Relaxed structures from a DFT study of these cases:
- the reaction Hf(acnac)2* + Hacnac(g) → Hf(acnac)3* + H* (on O) (acnac = 4-iminopent-2-en-2-olate) at a top Hf atom (originally bonded to 6 O) on bare monoclinic HfO2(-111)
- a top Hf atom (originally bonded to 6 O) carrying 2 acnac (the surface has 2 H on its O atoms; acnac = 4-iminopent-2-en-2-olate) on bare monoclinic HfO2(-111)
- a top Hf atom (originally bonded to 6 O) carrying 3 acnac (the surface has 3 H on its O atoms; acnac = 4-iminopent-2-en-2-olate) on bare monoclinic HfO2(-111)

They can include metastable forms and reference structures, such as a clean host or a free molecule. Learned potentials proposed many of the starting structures, and made any amorphous part.

A slab (C15H27Hf36N3O75), relaxed in r2SCAN+rVV10 with the first 36 atoms held:
156
Lattice="11.8704 0 0 -4.9449 11.0328 0 0 0 27.5" pbc="T T F"
O 7.925 3.174 6
O 2.319 6.852 6
O -3.286 10.529 6
O 10.59 0.415 6.448
O 4.985 4.093 6.448
O -0.62 7.771 6.448
O 4.385 0.5 6.553
O -1.22 4.177 6.553
O 5.045 7.855 6.553
O 8.164 0.628 6.949
Hf 9.442 2.306 6.904
O 2.559 4.306 6.949
Hf 3.837 5.984 6.904
O -3.046 7.983 6.949
Hf -1.768 9.662 6.904
O 1.771 1.988 7.136
O 8.036 5.665 7.136
O 2.431 9.343 7.136
Hf 3.791 2.556 7.16
Hf -1.815 6.234 7.16
Hf 4.451 9.911 7.16
Hf 6.25 0.095 7.445
Hf 0.579 0.316 7.425
Hf 0.645 3.773 7.445
Hf 6.844 3.994 7.425
Hf 6.91 7.45 7.445
Hf 1.239 7.671 7.425
O 5.826 2.099 7.943
O 0.221 5.776 7.943
O 6.486 9.454 7.943
O -0.571 2.208 8.154
O 5.695 5.886 8.154
O 0.089 9.564 8.154
O 8.513 3.061 8.492
O 2.908 6.738 8.492
O -2.697 10.416 8.492
O 3.716 2.902 9.137
O -1.866 6.572 9.122
O 4.388 10.242 9.132
O 6.634 0.166 9.499
O 1.033 3.842 9.494
O 7.297 7.525 9.497
O 0.247 0.274 9.711
O 6.498 3.945 9.736
O 0.888 7.624 9.735
Hf 5.488 2.035 10.041
Hf 6.137 9.366 10.009
Hf -0.11 5.689 10.064
O 4.213 0.445 10.206
Hf -0.284 2.231 10.232
O -1.382 4.085 10.231
O 4.88 7.777 10.235
Hf 5.979 5.915 10.267
Hf 0.385 9.591 10.273
Hf 8.535 3.483 10.512
Hf 2.905 7.185 10.518
Hf -2.668 10.92 10.487
O 9.646 1.652 10.554
O 4.048 5.362 10.566
O -1.568 9.051 10.594
Hf -2.818 7.443 10.716
Hf 8.346 0.094 10.773
Hf 2.743 3.807 10.779
O 1.719 1.868 11.125
O 8.071 5.485 11.051
O 2.44 9.185 11.081
O 7.211 1.906 11.286
O 1.621 5.596 11.289
O -3.983 9.307 11.261
O 4.501 2.953 11.618
O -1.131 6.552 11.611
O 5.199 10.239 11.604
O -0.311 2.585 12.282
O 6.111 6.37 12.289
O 0.42 10.09 12.263
H -1.146 2.921 12.643
O 8.77 3.527 12.65
O 3.272 7.224 12.637
O -2.38 10.982 12.611
O -3.167 7.372 12.811
O 8.061 0.019 12.873
O 2.408 3.726 12.903
Hf 7.829 5.348 13.211
O 0.82 7.546 13.288
Hf 2.092 9.113 13.335
Hf -3.558 9.368 13.299
Hf 1.364 1.82 13.366
Hf 7.653 2.012 13.523
O 5.632 1.476 13.588
Hf 4.482 3.233 13.575
Hf 2.053 5.729 13.611
Hf -1.121 7.013 13.584
Hf 5.214 10.463 13.553
O 0.289 0.094 13.766
O 6.533 3.8 13.794
O 0.082 5.254 13.831
Hf 5.048 7.135 13.768
O 6.447 8.738 13.826
Hf -0.533 10.884 13.787
O 4.18 5.265 14.059
O 9.665 1.316 14.233
O -1.726 9.013 14.214
O -2.354 5.51 14.35
O 4.01 9.019 14.262
O 3.225 1.722 14.377
H 10.431 1.805 14.601
O 0.991 10.007 14.774
O 0.15 2.678 14.852
O 6.654 6.247 14.89
Hf -0.857 4.331 15.339
O 2.387 7.179 15.255
H 6.348 5.461 15.361
H 6.903 0.38 15.514
H 1.83 3.565 15.528
N 2.145 4.532 15.583
N 7.259 1.34 15.65
O 9.183 3.489 16.006
O -0.626 6.416 16.042
C 2.955 7.165 16.413
H 0.219 8.899 16.403
H 2.906 9.309 16.451
H 8.504 6.002 16.619
C 2.865 4.728 16.658
C 6.936 1.797 16.817
C 8.284 3.902 16.854
H -1.458 8.779 16.867
C 3.335 5.999 17.053
C 3.128 8.482 17.118
C -0.36 6.999 17.162
C -0.449 8.483 17.168
H 5.819 0.015 17.288
H 2.572 2.702 17.334
C 7.228 3.124 17.264
H 4.249 3.243 17.262
N -0.243 4.085 17.45
C 8.45 5.276 17.435
C 3.229 3.552 17.52
H 4.145 8.58 17.503
H -0.147 3.11 17.717
C 6.201 0.905 17.786
H 9.379 5.345 18.003
H 3.844 6.084 18.005
H 2.449 8.517 17.975
H 6.638 3.502 18.091
H 7.616 5.538 18.085
H -0.218 8.9 18.147
H 5.376 1.44 18.261
C -0.02 6.306 18.315
C 0.051 4.906 18.432
H 6.88 0.596 18.587
H 3.228 3.805 18.581
H 0.212 6.891 19.195
H 0.705 3.295 19.709
C 0.431 4.348 19.776
H 1.261 4.907 20.209
H -0.415 4.439 20.463

A slab (C15H27Hf36N3O75), relaxed in r2SCAN+rVV10 with the first 36 atoms held:
156
Lattice="11.8704 0 0 -4.9449 11.0328 0 0 0 27.5" pbc="T T F"
O 7.925 3.174 6
O 2.319 6.852 6
O -3.286 10.529 6
O 10.59 0.415 6.448
O 4.985 4.093 6.448
O -0.62 7.771 6.448
O 4.385 0.5 6.553
O -1.22 4.177 6.553
O 5.045 7.855 6.553
O 8.164 0.628 6.949
Hf 9.442 2.306 6.904
O 2.559 4.306 6.949
Hf 3.837 5.984 6.904
O -3.046 7.983 6.949
Hf -1.768 9.662 6.904
O 1.771 1.988 7.136
O 8.036 5.665 7.136
O 2.431 9.343 7.136
Hf 3.791 2.556 7.16
Hf -1.815 6.234 7.16
Hf 4.451 9.911 7.16
Hf 6.25 0.095 7.445
Hf 0.579 0.316 7.425
Hf 0.645 3.773 7.445
Hf 6.844 3.994 7.425
Hf 6.91 7.45 7.445
Hf 1.239 7.671 7.425
O 5.826 2.099 7.943
O 0.221 5.776 7.943
O 6.486 9.454 7.943
O -0.571 2.208 8.154
O 5.695 5.886 8.154
O 0.089 9.564 8.154
O 8.513 3.061 8.492
O 2.908 6.738 8.492
O -2.697 10.416 8.492
O 3.713 2.899 9.134
O -1.871 6.559 9.13
O 4.389 10.232 9.129
O 6.63 0.161 9.495
O 1.031 3.843 9.495
O 7.299 7.52 9.501
O 0.243 0.265 9.716
O 6.502 3.952 9.734
O 0.889 7.62 9.728
Hf 5.484 2.037 10.036
Hf 6.142 9.359 10.013
Hf -0.109 5.691 10.071
O 4.213 0.444 10.218
Hf -0.276 2.23 10.233
Hf 0.372 9.586 10.25
O -1.379 4.09 10.25
Hf 5.98 5.914 10.282
O 4.883 7.77 10.254
O 9.65 1.655 10.544
Hf 8.534 3.489 10.514
Hf 2.909 7.165 10.513
Hf -2.674 10.914 10.494
O 4.045 5.357 10.557
O -1.582 9.049 10.556
Hf 8.356 0.106 10.75
Hf -2.813 7.439 10.731
Hf 2.734 3.802 10.79
O 1.72 1.86 11.12
O 8.07 5.489 11.071
O 2.433 9.176 11.064
O 7.217 1.911 11.265
O 1.621 5.6 11.294
O -3.988 9.287 11.273
O 4.503 2.961 11.604
O -1.085 6.607 11.631
O 5.193 10.233 11.602
O -0.309 2.573 12.278
O 6.079 6.325 12.323
O 0.373 10.01 12.254
H -1.136 2.921 12.647
O -2.392 10.951 12.611
O 8.764 3.524 12.651
O 3.254 7.208 12.657
O 8.053 0.017 12.837
O -3.168 7.352 12.831
O 2.401 3.699 12.903
Hf 7.832 5.336 13.237
Hf 2.085 9.146 13.243
Hf -3.573 9.348 13.315
Hf 1.347 1.821 13.396
O 5.633 1.44 13.531
Hf 7.652 2.003 13.512
O 0.886 7.529 13.541
Hf 4.482 3.196 13.563
Hf -1.11 6.985 13.627
Hf 5.196 10.443 13.554
Hf 2.059 5.713 13.674
O 0.273 0.062 13.758
O 6.53 3.777 13.799
O 0.074 5.211 13.769
Hf 5.016 7.101 13.806
O 6.41 8.705 13.833
Hf -0.544 10.861 13.788
O 4.141 5.191 14.087
O 9.641 1.291 14.223
O -1.735 9.005 14.236
O 3.952 9.018 14.277
O 3.237 1.682 14.363
O -2.332 5.493 14.372
H 10.412 1.793 14.584
O 1.025 10.024 14.74
O 0.064 2.574 14.837
O 6.621 6.215 14.923
Hf -0.751 4.296 15.353
H 6.338 5.413 15.385
H 6.878 0.43 15.531
O 1.808 4.513 15.521
N 7.239 1.391 15.642
N 2.71 6.981 15.562
H 2.577 7.988 15.564
O 9.265 3.495 16.043
O -0.562 6.423 16.022
H 0.324 8.914 16.337
C 2.58 4.293 16.535
H 8.637 6.043 16.599
H 3.425 2.356 16.749
C 3.252 6.621 16.705
C 6.893 1.905 16.78
H 1.679 2.371 16.805
C 8.341 3.952 16.835
H -1.329 8.81 16.879
C 2.565 2.913 17.131
C 3.381 5.27 17.089
C -0.245 7.014 17.126
C -0.31 8.5 17.131
C 7.227 3.227 17.2
H 3.708 8.664 17.222
H 5.628 0.221 17.253
C 8.524 5.326 17.415
N -0.263 4.099 17.51
C 6.085 1.078 17.749
C 3.69 7.676 17.683
H -0.263 3.136 17.83
H 6.616 3.65 17.989
H 3.951 5.033 17.978
H 9.43 5.37 18.022
H 7.67 5.617 18.026
H 4.686 7.443 18.068
H -0.028 8.912 18.099
H 5.31 1.682 18.224
H 2.632 2.945 18.22
C 0.112 6.334 18.28
H 6.734 0.709 18.549
C 0.096 4.936 18.452
H 3.006 7.694 18.536
H 0.377 6.931 19.142
H 0.475 3.326 19.84
C 0.469 4.415 19.813
H 1.458 4.78 20.095
H -0.236 4.78 20.564

A slab (C15H27Hf36N3O75), relaxed in r2SCAN+rVV10 with the first 36 atoms held:
156
Lattice="11.8704 0 0 -4.9449 11.0328 0 0 0 27.5" pbc="T T F"
O 7.925 3.174 6
O 2.319 6.852 6
O -3.286 10.529 6
O 10.59 0.415 6.448
O 4.985 4.093 6.448
O -0.62 7.771 6.448
O 4.385 0.5 6.553
O -1.22 4.177 6.553
O 5.045 7.855 6.553
O 8.164 0.628 6.949
Hf 9.442 2.306 6.904
O 2.559 4.306 6.949
Hf 3.837 5.984 6.904
O -3.046 7.983 6.949
Hf -1.768 9.662 6.904
O 1.771 1.988 7.136
O 8.036 5.665 7.136
O 2.431 9.343 7.136
Hf 3.791 2.556 7.16
Hf -1.815 6.234 7.16
Hf 4.451 9.911 7.16
Hf 6.25 0.095 7.445
Hf 0.579 0.316 7.425
Hf 0.645 3.773 7.445
Hf 6.844 3.994 7.425
Hf 6.91 7.45 7.445
Hf 1.239 7.671 7.425
O 5.826 2.099 7.943
O 0.221 5.776 7.943
O 6.486 9.454 7.943
O -0.571 2.208 8.154
O 5.695 5.886 8.154
O 0.089 9.564 8.154
O 8.513 3.061 8.492
O 2.908 6.738 8.492
O -2.697 10.416 8.492
O 3.713 2.899 9.135
O -1.871 6.56 9.131
O 4.389 10.232 9.13
O 6.63 0.161 9.495
O 1.031 3.843 9.496
O 7.298 7.521 9.501
O 0.243 0.265 9.717
O 6.502 3.952 9.734
O 0.888 7.62 9.729
Hf 5.484 2.037 10.036
Hf 6.142 9.359 10.013
Hf -0.11 5.691 10.071
O 4.212 0.444 10.218
Hf -0.276 2.23 10.233
Hf 0.372 9.586 10.249
O -1.379 4.089 10.25
Hf 5.98 5.914 10.281
O 4.883 7.77 10.255
O 9.649 1.655 10.545
Hf 8.534 3.489 10.513
Hf 2.908 7.164 10.512
Hf -2.674 10.915 10.493
O 4.045 5.357 10.557
O -1.581 9.049 10.558
Hf 8.356 0.106 10.75
Hf -2.813 7.439 10.731
Hf 2.734 3.801 10.79
O 1.72 1.86 11.12
O 8.07 5.489 11.071
O 2.434 9.176 11.064
O 7.217 1.911 11.266
O 1.62 5.6 11.294
O -3.988 9.287 11.273
O 4.503 2.96 11.606
O -1.087 6.606 11.631
O 5.193 10.232 11.603
O -0.309 2.573 12.278
O 6.08 6.326 12.322
O 0.374 10.014 12.254
H -1.135 2.92 12.648
O -2.392 10.952 12.612
O 8.764 3.525 12.651
O 3.253 7.208 12.656
O 8.053 0.017 12.838
O -3.169 7.352 12.832
O 2.4 3.699 12.903
Hf 7.832 5.336 13.237
Hf 2.085 9.145 13.241
Hf -3.573 9.349 13.314
Hf 1.347 1.821 13.397
O 5.633 1.441 13.535
Hf 7.652 2.004 13.511
O 0.884 7.529 13.535
Hf 4.481 3.197 13.564
Hf -1.111 6.985 13.627
Hf 5.196 10.443 13.555
Hf 2.057 5.714 13.673
O 0.273 0.063 13.759
O 6.529 3.778 13.801
O 0.073 5.212 13.771
Hf 5.015 7.103 13.802
O 6.41 8.706 13.833
Hf -0.544 10.861 13.788
O 4.139 5.195 14.088
O 9.641 1.293 14.222
O -1.735 9.005 14.236
O 3.952 9.017 14.276
O 3.237 1.682 14.364
O -2.334 5.493 14.374
H 10.413 1.794 14.582
O 1.025 10.021 14.74
O 0.066 2.575 14.838
O 6.617 6.216 14.926
Hf -0.752 4.296 15.354
H 6.328 5.413 15.381
H 6.882 0.423 15.524
O 1.814 4.514 15.52
N 7.243 1.383 15.641
N 2.687 6.985 15.56
H 2.532 7.99 15.563
O 9.266 3.491 16.045
O -0.564 6.423 16.023
H 0.319 8.915 16.339
C 2.589 4.301 16.532
H 8.614 6.036 16.601
C 3.235 6.635 16.702
C 6.902 1.889 16.783
H 1.705 2.371 16.8
H 3.453 2.374 16.769
C 8.342 3.943 16.839
H -1.334 8.809 16.88
C 2.581 2.923 17.134
C 3.384 5.284 17.084
C -0.248 7.014 17.127
C -0.315 8.5 17.132
C 7.233 3.212 17.208
H 5.643 0.201 17.254
H 3.412 8.692 17.321
C 8.519 5.318 17.419
N -0.259 4.099 17.509
C 3.695 7.696 17.663
H 4.785 7.662 17.747
C 6.102 1.055 17.753
H -0.257 3.135 17.828
H 6.621 3.632 17.997
H 3.955 5.055 17.975
H 9.434 5.37 18.012
H 7.672 5.601 18.042
H -0.034 8.912 18.101
H 5.33 1.656 18.236
H 2.634 2.961 18.224
C 0.111 6.335 18.281
H 6.757 0.682 18.546
C 0.098 4.936 18.452
H 3.286 7.521 18.66
H 0.378 6.932 19.142
H 0.46 3.326 19.844
C 0.472 4.415 19.812
H 1.471 4.764 20.084
H -0.219 4.797 20.566

A slab (C15H27Hf36N3O75), relaxed in r2SCAN+rVV10 with the first 36 atoms held:
156
Lattice="11.8704 0 0 -4.9449 11.0328 0 0 0 27.5" pbc="T T F"
O 7.925 3.174 6
O 2.319 6.852 6
O -3.286 10.529 6
O 10.59 0.415 6.448
O 4.985 4.093 6.448
O -0.62 7.771 6.448
O 4.385 0.5 6.553
O -1.22 4.177 6.553
O 5.045 7.855 6.553
O 8.164 0.628 6.949
Hf 9.442 2.306 6.904
O 2.559 4.306 6.949
Hf 3.837 5.984 6.904
O -3.046 7.983 6.949
Hf -1.768 9.662 6.904
O 1.771 1.988 7.136
O 8.036 5.665 7.136
O 2.431 9.343 7.136
Hf 3.791 2.556 7.16
Hf -1.815 6.234 7.16
Hf 4.451 9.911 7.16
Hf 6.25 0.095 7.445
Hf 0.579 0.316 7.425
Hf 0.645 3.773 7.445
Hf 6.844 3.994 7.425
Hf 6.91 7.45 7.445
Hf 1.239 7.671 7.425
O 5.826 2.099 7.943
O 0.221 5.776 7.943
O 6.486 9.454 7.943
O -0.571 2.208 8.154
O 5.695 5.886 8.154
O 0.089 9.564 8.154
O 8.513 3.061 8.492
O 2.908 6.738 8.492
O -2.697 10.416 8.492
O 3.717 2.904 9.136
O -1.867 6.574 9.12
O 4.389 10.243 9.133
O 6.636 0.167 9.5
O 1.033 3.843 9.493
O 7.297 7.525 9.497
O 0.248 0.275 9.71
O 6.498 3.945 9.736
O 0.887 7.625 9.736
Hf 5.489 2.036 10.042
Hf 6.137 9.367 10.007
Hf -0.11 5.689 10.061
O 4.213 0.445 10.2
Hf -0.283 2.232 10.232
O -1.384 4.085 10.222
O 4.881 7.776 10.232
Hf 5.978 5.915 10.268
Hf 0.386 9.592 10.275
Hf 8.537 3.481 10.514
Hf 2.904 7.188 10.518
Hf -2.667 10.924 10.485
O 9.649 1.649 10.558
O 4.049 5.362 10.568
O -1.569 9.052 10.598
Hf -2.82 7.444 10.713
Hf 8.345 0.093 10.776
Hf 2.743 3.808 10.778
O 1.72 1.871 11.124
O 8.067 5.482 11.054
O 2.441 9.187 11.082
O 7.215 1.907 11.288
O 1.619 5.597 11.286
O -3.986 9.311 11.258
O 4.495 2.947 11.619
O -1.138 6.547 11.607
O 5.202 10.231 11.609
O -0.304 2.61 12.276
O 6.105 6.374 12.294
O 0.425 10.1 12.263
H -1.141 2.948 12.634
O 3.272 7.223 12.629
O -2.369 10.988 12.607
O 8.798 3.522 12.657
O -3.169 7.382 12.806
O 8.063 0.022 12.878
O 2.411 3.737 12.904
Hf 7.825 5.336 13.212
O 0.815 7.552 13.266
Hf 2.093 9.112 13.341
Hf -3.553 9.38 13.29
Hf 1.367 1.836 13.362
Hf 7.66 2.014 13.525
O 5.635 1.48 13.598
Hf 4.489 3.243 13.576
Hf 2.046 5.739 13.603
Hf -1.124 7.021 13.574
Hf 5.223 10.468 13.554
O 0.292 0.11 13.736
O 6.529 3.804 13.733
O 0.071 5.266 13.83
Hf 5.043 7.121 13.776
Hf -0.531 10.894 13.785
O 6.471 8.755 13.912
O 4.179 5.274 14.062
O 9.674 1.313 14.238
O -1.735 9.018 14.22
O 4.023 9.012 14.242
O 3.224 1.731 14.377
O -2.364 5.537 14.363
H 10.443 1.808 14.593
O 0.148 2.687 14.847
O 0.981 9.999 14.777
O 6.698 6.258 14.882
O 2.394 7.209 15.219
Hf -0.865 4.335 15.338
H 7.221 6.962 15.276
H 6.895 0.377 15.503
H 1.852 3.581 15.518
N 7.262 1.331 15.646
N 2.127 4.558 15.585
O 9.167 3.487 15.98
O -0.624 6.41 16.059
C 2.908 7.213 16.408
H 0.128 8.886 16.387
C 2.813 4.773 16.678
H 8.712 5.96 16.676
H 4.065 8.985 16.697
H 2.338 9.235 16.733
C 6.924 1.79 16.81
C 8.279 3.886 16.846
C 3.126 8.552 17.049
H -1.506 8.762 16.989
C 3.229 6.058 17.089
H 5.661 0.092 17.224
C -0.382 6.983 17.189
C -0.473 8.468 17.202
H 2.57 2.738 17.347
C 7.234 3.103 17.27
H 4.232 3.333 17.295
C 3.2 3.608 17.543
N -0.274 4.07 17.452
C 8.46 5.245 17.46
H -0.181 3.092 17.711
C 6.148 0.909 17.757
H 7.557 5.571 17.973
H 6.644 3.486 18.093
H 3.699 6.153 18.06
H 3.153 8.468 18.135
H 9.29 5.237 18.17
H -0.166 8.885 18.16
H 5.4 1.485 18.305
C -0.07 6.282 18.344
C 0 4.881 18.448
H 6.828 0.48 18.499
H 3.179 3.859 18.605
H 0.15 6.86 19.232
H 0.651 3.262 19.716
C 0.352 4.308 19.793
H 1.156 4.877 20.26
H -0.516 4.367 20.454
